Relaxed structures from a DFT study of gaseous Ga(SMe)3; name: tris(methanethiolato)gallium

They can include metastable forms and fragments. An ion may have rearranged or come apart. Learned potentials proposed many of the starting structures.

The neutral form of Ga(SMe)3 (3 C, 1 Ga, 9 H and 3 S atoms, singlet), relaxed in ωB97X-D3(BJ):
16
pbc="F F F"
Ga -0.007 -0.011 0.004
C -0.678 1.304 2.683
S 0.669 0.254 2.057
H -1.645 0.789 2.623
H -0.456 1.519 3.737
H -0.732 2.252 2.133
C 2.55 -1.666 -0.291
S 1.176 -1.199 -1.386
H 3.238 -2.285 -0.882
H 2.195 -2.252 0.567
H 3.091 -0.78 0.069
C -1.87 0.366 -2.394
S -1.861 0.917 -0.661
H -0.993 0.744 -2.936
H -2.777 0.776 -2.859
H -1.9 -0.729 -2.465

The cation of Ga(SMe)3 (3 C, 1 Ga, 9 H and 3 S atoms, charge +1, doublet), relaxed in ωB97X-D3(BJ):
16
pbc="F F F"
Ga 0.216 -0.068 0.258
C -0.906 1.433 2.737
S 0.527 0.388 2.322
H -1.851 0.886 2.629
H -0.777 1.693 3.796
H -0.915 2.361 2.153
C 2.644 -1.774 -0.541
S 1.144 -1.126 -1.35
H 3.179 -2.336 -1.317
H 2.386 -2.455 0.279
H 3.285 -0.958 -0.185
C -1.797 0.354 -2.292
S -1.791 0.885 -0.596
H -0.88 0.722 -2.782
H -2.694 0.742 -2.79
H -1.77 -0.748 -2.321

The anion of Ga(SMe)3 (3 C, 1 Ga, 9 H and 3 S atoms, charge -1, doublet), relaxed in ωB97X-D3(BJ):
16
pbc="F F F"
Ga -1.091 0.369 0.282
C -1.88 -1.123 -2.354
S -1.31 0.562 -1.998
H -1.891 -1.271 -3.445
H -2.897 -1.294 -1.969
H -1.207 -1.866 -1.899
C 1.74 -0.885 -0.262
S 0.305 -1.43 0.709
H 2.129 0.07 0.12
H 2.529 -1.651 -0.195
H 1.463 -0.743 -1.317
C 0.449 1.814 2.591
S 0.035 2.279 0.887
H -0.449 1.777 3.227
H 1.139 2.566 3.005
H 0.934 0.827 2.619

The neutral form of Ga(SMe)2 (2 C, 1 Ga, 6 H and 2 S atoms, doublet), relaxed in ωB97X-D3(BJ):
11
pbc="F F F"
Ga -0.011 -1.193 0.914
C 0.699 -1.448 -2.144
S 0.229 -0.112 -1.002
H 1.64 -1.908 -1.846
H -0.08 -2.206 -2.207
H 0.826 -0.994 -3.127
C -0.664 1.696 1.806
S -0.584 0.07 2.628
H 0.304 1.972 1.39
H -1.416 1.7 1.019
H -0.943 2.423 2.569

The cation of Ga(SMe)2 (2 C, 1 Ga, 6 H and 2 S atoms, charge +1, singlet), relaxed in ωB97X-D3(BJ):
11
pbc="F F F"
Ga -0.805 -0.313 -0.509
C 1.434 0.754 -2.311
S 0.383 -0.749 -2.191
H 0.832 1.641 -2.494
H 2.064 0.866 -1.433
H 2.063 0.562 -3.18
C -1.093 -0.621 2.527
S -2.053 0.098 1.135
H -0.951 -1.691 2.397
H -0.149 -0.1 2.663
H -1.726 -0.447 3.396

The anion of Ga(SMe)2 (2 C, 1 Ga, 6 H and 2 S atoms, charge -1, singlet), relaxed in ωB97X-D3(BJ):
11
pbc="F F F"
Ga 0.543 -1.419 1.093
C 0.593 -1.387 -2.096
S 0.067 -0.169 -0.855
H 0.962 -2.295 -1.609
H -0.243 -1.658 -2.746
H 1.394 -0.979 -2.717
C -0.705 1.689 1.715
S -0.146 0.229 2.639
H 0.1 2.086 1.093
H -1.543 1.439 1.062
H -1.023 2.462 2.42
